Relaxed crystal structures

GeAs2 (Pbam), relaxed in r2SCAN:
{"group": "Pbam", "cell": {"a": 15.393, "b": 10.617, "c": 3.723}, "sites": [["Ge", "4g", 0.2311, 0.701, 0], ["Ge", "4h", 0.3509, 0.9181, 0.5], ["As", "4h", 0.2012, 0.8441, 0.5], ["As", "4g", 0.3922, 0.054, 0], ["As", "4g", 0.3827, 0.6132, 0], ["As", "4h", 0.4494, 0.7352, 0.5]]}

GaAsSe (P3m1), relaxed in r2SCAN:
{"group": "P3m1", "cell": {"a": 3.706, "c": 13.334}, "sites": [["Ga", "1b", "1/3", "2/3", 0.0967], ["Ga", "1b", "1/3", "2/3", 0.9139], ["Se", "1a", 0, 0, 0.1854], ["Se", "1a", 0, 0, 0.8252], ["As", "1b", "1/3", "2/3", 0.454], ["As", "1c", "2/3", "1/3", 0.5542]]}

Ga2SbAsSe2 (P3m1), relaxed in r2SCAN:
{"group": "P3m1", "cell": {"a": 3.803, "c": 13.629}, "sites": [["Ga", "1b", "1/3", "2/3", 0.0915], ["Ga", "1b", "1/3", "2/3", 0.9124], ["Se", "1a", 0, 0, 0.1749], ["Se", "1a", 0, 0, 0.8286], ["As", "1b", "1/3", "2/3", 0.4356], ["Sb", "1c", "2/3", "1/3", 0.5455]]}

GaAsSe (R-3m), relaxed in r2SCAN:
{"group": "R-3m", "cell": {"a": 3.712, "c": 39.655}, "sites": [["Ga", "6c", 0, 0, 0.0307], ["Se", "6c", 0, 0, 0.3937], ["As", "6c", 0, 0, 0.1498]]}

MgAl2SbAsSe4 (P3m1), relaxed in r2SCAN:
{"group": "P3m1", "cell": {"a": 3.882, "c": 18.285}, "sites": [["Mg", "1a", 0, 0, 0], ["Se", "1b", "1/3", "2/3", 0.0784], ["Al", "1b", "1/3", "2/3", 0.2036], ["Se", "1c", "2/3", "1/3", 0.2609], ["As", "1b", "1/3", "2/3", 0.4536], ["Sb", "1a", 0, 0, 0.5342], ["Se", "1b", "1/3", "2/3", 0.7384], ["Al", "1c", "2/3", "1/3", 0.7962], ["Se", "1c", "2/3", "1/3", 0.9211]]}

GaAsSe (Pbam), relaxed in r2SCAN:
{"group": "Pbam", "cell": {"a": 15.821, "b": 10.511, "c": 3.718}, "sites": [["Ga", "4g", 0.2445, 0.6776, 0], ["Ga", "4h", 0.3593, 0.8933, 0.5], ["Se", "4h", 0.2118, 0.8229, 0.5], ["Se", "4g", 0.382, 0.0407, 0], ["As", "4g", 0.3892, 0.589, 0], ["As", "4h", 0.4548, 0.712, 0.5]]}

GaAsSe (Pnma), relaxed in r2SCAN:
{"group": "Pbnm", "cell": {"a": 15.419, "b": 10.86, "c": 3.711}, "sites": [["Ga", "4c", 0.2411, 0.6638, 0.25], ["Ga", "4c", 0.3544, 0.8764, 0.75], ["Se", "4c", 0.2037, 0.8029, 0.75], ["Se", "4c", 0.3811, 0.0178, 0.25], ["As", "4c", 0.3903, 0.5828, 0.25], ["As", "4c", 0.4554, 0.7044, 0.75]]}

SiSbAs (Pbam), relaxed in r2SCAN:
{"group": "Pbam", "cell": {"a": 16.511, "b": 10.489, "c": 3.819}, "sites": [["Si", "4g", 0.241, 0.6742, 0], ["Si", "4h", 0.3456, 0.9011, 0.5], ["As", "4h", 0.2145, 0.8098, 0.5], ["As", "4g", 0.3732, 0.0349, 0], ["Sb", "4g", 0.3875, 0.5719, 0], ["Sb", "4h", 0.4605, 0.7314, 0.5]]}

GeSiSb2As2 (Pbam), relaxed in r2SCAN:
{"group": "Pbam", "cell": {"a": 16.445, "b": 10.504, "c": 3.861}, "sites": [["Ge", "4g", 0.2406, 0.6789, 0], ["Si", "4h", 0.3484, 0.9051, 0.5], ["As", "4h", 0.215, 0.8214, 0.5], ["As", "4g", 0.3785, 0.0369, 0], ["Sb", "4g", 0.391, 0.5741, 0], ["Sb", "4h", 0.4628, 0.7333, 0.5]]}

Ga2SbAsSe2 (Pbam), relaxed in r2SCAN:
{"group": "Pbam", "cell": {"a": 16.234, "b": 10.569, "c": 3.826}, "sites": [["Ga", "4g", 0.2483, 0.6774, 0], ["Ga", "4h", 0.3594, 0.8978, 0.5], ["Se", "4h", 0.2172, 0.8187, 0.5], ["Se", "4g", 0.3765, 0.0431, 0], ["As", "4g", 0.3848, 0.5771, 0], ["Sb", "4h", 0.4618, 0.7044, 0.5]]}

GeSiSb2As2 (Pnma), relaxed in r2SCAN:
{"group": "Pbnm", "cell": {"a": 16.353, "b": 10.835, "c": 3.847}, "sites": [["Ge", "4c", 0.2376, 0.661, 0.25], ["Si", "4c", 0.3412, 0.8844, 0.75], ["As", "4c", 0.208, 0.798, 0.75], ["As", "4c", 0.3748, 0.0102, 0.25], ["Sb", "4c", 0.3895, 0.565, 0.25], ["Sb", "4c", 0.4592, 0.7222, 0.75]]}

GeSiSb2As2 (P3m1), relaxed in r2SCAN:
{"group": "P3m1", "cell": {"a": 3.839, "c": 13.731}, "sites": [["Si", "1b", "1/3", "2/3", 0.089], ["Ge", "1b", "1/3", "2/3", 0.9137], ["As", "1a", 0, 0, 0.1636], ["As", "1a", 0, 0, 0.8333], ["Sb", "1b", "1/3", "2/3", 0.4408], ["Sb", "1c", "2/3", "1/3", 0.5656]]}
